Relaxed surfaces of Mn3Si3Al4 (Im-3m)

Miller indices refer to the conventional cell with roughly a = 8.3 Å. A slab's termination, or an adsorbate's site, needn't be the most stable one. Unless it was free, the lattice is the bulk crystal's, which may come from another functional.

A (321) slab (40 Al, 30 Mn and 30 Si atoms, net moment 65 μB), relaxed in r2SCAN with the first 32 atoms held:
100
Lattice="7.2982 0 0 -2.4327 18.2048 0 0 0 24.9206" pbc="T T F"
Si 1.216 1.625 10.771
Si 6.082 6.177 10.771
Mn -0.676 8.525 10.834
Al 3.209 14.831 10.926
Al 4.09 8.744 11.024
Mn 0.676 14.557 11.021
Al 5.641 0.358 11.645
Mn -0.676 12.75 11.647
Al 4.09 12.476 11.742
Mn 3.109 0.578 11.834
Si 3.649 2.926 11.897
Si 1.216 7.477 11.897
Mn 5.541 4.371 12.273
Al 1.657 16.49 12.363
Si 3.649 5.852 12.46
Al -0.105 10.403 12.46
Al 2.538 10.403 12.46
Si -1.216 14.954 12.46
Al 0.776 4.316 12.558
Mn 4.189 16.435 12.648
Si 1.216 13.329 13.023
Si -1.216 17.88 13.023
Mn 1.757 2.023 13.086
Al 5.641 8.329 13.179
Al 6.522 2.242 13.276
Mn 3.109 8.055 13.274
Mn 1.757 6.249 13.899
Al 5.641 12.061 13.897
Al -0.776 5.974 13.994
Si 3.649 0.975 14.149
Mn 3.109 12.281 14.087
Si 3.649 14.629 14.149
Si -0.916 15.793 7.087
Mn 0.607 17.766 7.54
Al 3.493 3.65 7.623
Al 4.246 6.173 7.627
Al 1.81 8.026 7.741
Mn 1.963 10.679 7.746
Al -0.509 9.929 7.811
Si 4.484 11.246 7.848
Si -1.745 17.793 8.148
Mn 1.443 2.075 8.23
Si 5.77 2.857 8.219
Si -0.909 7.504 8.178
Si 2.792 12.906 8.274
Mn 4.178 15.157 8.262
Mn 4.282 8.866 8.473
Al 1.455 15.18 8.507
Al -0.548 5.035 8.583
Al 2.955 17.401 8.582
Al 0.033 12.488 8.813
Mn 6.708 1.078 9.421
Si -1.012 14.829 9.414
Al 3.963 1.364 9.486
Mn 4.861 12.949 9.508
Al 1.872 4.3 9.732
Mn 0.718 6.845 9.68
Al 3.132 6.657 9.936
Si 1.365 9.394 9.884
Mn 3.13 10.939 9.934
Mn 4.42 4.499 10.1
Al 0.322 17.055 10.1
Al 5.665 10.748 10.271
Al 4.913 16.961 10.464
Si 6.129 2.854 10.716
Si 1.598 12.374 10.826
Si 0.834 8.432 14.095
Si 3.602 17.951 14.205
Al 4.818 3.844 14.456
Al 4.065 10.058 14.65
Al 2.111 3.75 14.821
Mn -1.987 16.307 14.821
Mn -0.698 9.866 14.986
Si 1.068 11.411 15.037
Al -0.699 14.148 14.985
Mn 1.715 13.961 15.241
Al 0.56 16.506 15.189
Al 0.903 1.237 15.434
Mn 4.87 7.856 15.413
Mn 5.456 1.523 15.499
Si 3.445 5.976 15.506
Al 2.399 8.318 16.108
Al 6.776 3.404 16.339
Al 2.981 15.77 16.338
Al 0.978 5.626 16.414
Mn 5.449 11.94 16.448
Si -0.36 7.9 16.646
Mn 3.422 0.525 16.69
Mn 5.553 5.649 16.659
Si 3.342 13.302 16.742
Si 3.961 17.948 16.701
Si 4.178 3.013 16.773
Si 5.247 9.56 17.072
Al 2.942 10.877 17.11
Mn 0.47 10.126 17.175
Al 0.623 12.779 17.18
Al -1.814 14.632 17.293
Al -1.06 17.156 17.298
Mn 1.825 3.04 17.381
Si 3.349 5.013 17.834

A (310) slab (32 Al, 24 Mn and 24 Si atoms, net moment 44.9 μB), relaxed in r2SCAN with the first 36 atoms held:
80
Lattice="8.4272 0 0 -4.2136 13.3246 0 0 0 24.9397" pbc="T T F"
Si 0 3.331 10.471
Si 4.214 9.993 10.471
Al -1.344 6.295 10.655
Al 1.344 6.295 10.655
Al 2.87 1.815 10.77
Al 5.557 1.815 10.77
Mn 0 10.881 10.767
Si -2.107 11.992 11.137
Si 2.107 11.992 11.137
Al -1.344 8.845 11.505
Al 1.344 8.845 11.505
Mn 0 13.103 11.508
Al 2.87 4.365 11.62
Al 5.557 4.365 11.62
Si 0 0.666 11.804
Si 4.214 7.329 11.804
Mn 4.214 11.622 12.248
Mn 1.171 2.665 12.47
Mn 7.256 2.665 12.47
Mn 0 7.033 12.692
Si 0 4.664 13.136
Si 0 11.326 13.136
Al 2.87 0.965 13.32
Al 5.557 0.965 13.32
Mn 4.214 5.552 13.432
Al -2.87 9.81 13.435
Al 2.87 9.81 13.435
Si -2.107 6.662 13.802
Si 2.107 6.662 13.802
Al 2.87 3.515 14.17
Al 5.557 3.515 14.17
Mn 4.214 7.773 14.173
Al -2.87 12.359 14.285
Al 2.87 12.359 14.285
Si 0 1.999 14.469
Si 0 8.661 14.469
Mn 5.469 2.459 7.456
Si 4.814 8.846 7.736
Al -3.184 11.553 7.714
Mn -0.404 2.768 7.939
Al 1.536 6.631 8.056
Al -1.262 7.31 8.211
Al 1.204 0.957 8.524
Al 2.848 10.72 8.458
Al 6.852 0.448 8.556
Si 1.827 3.79 8.646
Si 4.062 1.046 8.701
Si 0.63 11.863 8.697
Si 6.195 4.412 8.792
Al 0.767 9.148 8.833
Mn -0.1 5.061 8.862
Al -1.706 9.994 9.124
Mn -1.474 12.586 9.11
Mn 4.079 3.611 9.333
Si 3.955 5.98 9.435
Mn 2.969 8.178 9.399
Mn 5.316 7.971 9.878
Mn 4.255 12.367 9.938
Mn -0.042 6.287 15.002
Mn -1.102 10.684 15.062
Mn 1.245 10.476 15.54
Si 0.258 12.675 15.505
Mn 4.348 1.719 15.607
Mn 5.687 6.068 15.83
Al -2.508 8.66 15.815
Mn 0.1 0.269 16.078
Si 2.232 0.918 16.148
Al 3.447 9.507 16.107
Si 4.366 4.284 16.239
Si 3.584 6.791 16.243
Si 6.6 1.54 16.293
Al -1.204 4.373 16.416
Al 1.575 4.882 16.384
Al 1.366 7.934 16.482
Al -2.951 11.344 16.729
Al 2.678 12.023 16.884
Mn 0.404 2.561 17.001
Al -1.03 7.101 17.226
Si -0.6 9.808 17.204
Mn 2.958 2.871 17.483

A (110) slab (32 Al, 24 Mn and 24 Si atoms, net moment 54.2 μB), relaxed in r2SCAN with the first 28 atoms held:
80
Lattice="7.2982 0 0 2.4327 13.7616 0 0 0 25.3699" pbc="T T F"
Si 6.082 0.86 11.609
Si 6.082 6.021 11.609
Si 3.649 7.741 11.609
Si 3.649 12.901 11.609
Al 1.657 2.343 12.02
Al 3.209 4.538 12.02
Al 6.522 9.224 12.02
Al 8.074 11.418 12.02
Mn 4.189 2.198 12.271
Mn 7.974 4.683 12.271
Mn 1.757 9.079 12.271
Mn 5.541 11.563 12.271
Si 3.649 0 13.099
Si 6.082 3.44 13.099
Si 1.216 6.881 13.099
Si 3.649 10.321 13.099
Mn 5.541 1.242 13.927
Mn 6.622 5.639 13.927
Mn 3.109 8.123 13.927
Mn 4.189 12.519 13.927
Al 0.776 1.097 14.178
Al 4.09 5.784 14.178
Al 5.641 7.978 14.178
Al 8.955 12.664 14.178
Si 3.649 2.58 14.589
Si 1.216 4.3 14.589
Si 8.515 9.461 14.589
Si 6.082 11.181 14.589
Mn 4.2 1.967 7.704
Mn 7.758 4.619 7.699
Mn 1.772 8.848 7.699
Mn 5.325 11.5 7.696
Al 3.25 4.598 7.841
Al 8.115 11.481 7.833
Si 6.509 2.558 8.25
Si 2.666 0.109 8.254
Si 7.543 6.989 8.255
Si 4.079 9.441 8.256
Si 5.547 0.319 8.707
Al 1.811 2.563 8.657
Si 5.754 5.332 8.699
Si 3.108 7.209 8.717
Al 6.681 9.447 8.653
Si 3.312 12.206 8.686
Mn 0.593 0.848 9.911
Mn 5.462 7.733 9.903
Al 4.285 3.255 9.961
Al 1.642 5.128 9.965
Al 1.85 10.128 9.957
Al 6.501 12.003 9.962
Mn 4.107 5.8 10.132
Mn 8.972 12.675 10.139
Al 3.2 0.756 10.587
Al 6.949 3.275 10.586
Al 8.06 7.637 10.593
Al 4.507 10.157 10.597
Al 6.592 3.017 15.529
Al 4.01 10.034 15.535
Al 5.987 13.574 15.691
Al 7.283 7.026 15.998
Mn 7.896 11.684 16.244
Al 6.123 0.511 16.327
Mn 2.585 3.615 16.34
Al 2.447 6.112 16.332
Mn 6.622 9.507 16.316
Al 3.245 12.487 16.267
Al 5.146 5.064 16.516
Mn 2.064 8.591 16.575
Mn 1.543 1.208 16.704
Al 4.538 7.79 16.768
Si 3.507 1.937 17.691
Si 0.675 3.338 17.751
Mn 5.635 2.89 17.874
Mn 3.568 10.417 18.035
Si 6.272 11.257 18.043
Si 8.311 9.91 18.181
Mn 6.962 13.68 18.215
Al 4.415 13.063 18.526
Al 9.041 12.227 18.634
Al 7.123 1.033 18.759

A (310) slab (32 Al, 24 Mn and 24 Si atoms, net moment 53.3 μB), relaxed in r2SCAN with the first 31 atoms held:
80
Lattice="8.4272 0 0 -4.2136 13.3246 0 0 0 24.8273" pbc="T T F"
Al -1.344 8.845 10.542
Al 1.344 8.845 10.542
Mn 0 13.103 10.545
Al 2.87 4.365 10.658
Al 5.557 4.365 10.658
Si 0 0.666 10.841
Si 4.214 7.329 10.841
Mn 4.214 11.622 11.286
Mn 1.171 2.665 11.508
Mn 7.256 2.665 11.508
Mn 0 7.033 11.729
Si 0 4.664 12.174
Si 0 11.326 12.174
Al 2.87 0.965 12.357
Al 5.557 0.965 12.357
Mn 4.214 5.552 12.47
Al -2.87 9.81 12.473
Al 2.87 9.81 12.473
Si -2.107 6.662 12.84
Si 2.107 6.662 12.84
Al 2.87 3.515 13.207
Al 5.557 3.515 13.207
Mn 4.214 7.773 13.21
Al -2.87 12.359 13.323
Al 2.87 12.359 13.323
Si 0 1.999 13.506
Si 0 8.661 13.506
Mn 0 6.292 13.951
Mn -1.171 10.66 14.173
Mn 1.171 10.66 14.173
Mn 4.214 1.703 14.394
Si 0.08 11.169 7.064
Al -1.489 7.056 7.173
Al 1.033 7.546 7.391
Mn 0.137 5.082 7.747
Si 2.503 5.354 8.019
Si 6.478 4.12 8.115
Si 4.749 6.049 8.077
Al -1.888 10.089 8.171
Al 2.02 10.103 8.207
Al -1.404 12.774 8.307
Mn 4.216 3.699 8.45
Al 1.527 12.855 8.352
Mn 7.792 1.725 8.642
Mn 3.044 7.834 8.751
Mn 5.435 8.027 8.882
Mn 4.25 12.314 8.877
Al -1.3 6.317 9.727
Si 4.246 9.881 9.659
Mn 0.034 10.874 9.734
Al 2.663 1.741 9.753
Al 5.451 1.867 9.838
Si 0.177 3.805 9.756
Al 1.317 6.337 9.934
Si -2.048 11.764 10.577
Si 2.057 11.761 10.624
Mn 4.214 10.698 14.294
Si 3.8 5.604 14.634
Si 0.039 12.673 14.71
Si 6.463 1.359 14.931
Mn 0.037 0.109 15.119
Si 2.136 0.966 15.052
Al -2.805 8.982 15.145
Al -1.226 4.399 15.194
Al 1.326 4.506 15.152
Al 2.832 9.073 15.221
Si 4.769 3.532 15.814
Al -2.576 11.757 15.844
Mn 0.186 2.344 15.889
Al 1.529 6.982 15.881
Si 0.009 9.255 15.854
Al 2.564 11.799 15.893
Al -1.281 7.007 15.973
Si 4.178 7.269 16.44
Mn 4.748 1.1 16.779
Al 2.558 2.698 16.796
Mn 3.149 5.152 16.808
Si 7.226 0.603 17.14
Mn 5.667 5.334 17.3
Al 6.748 3.006 17.469
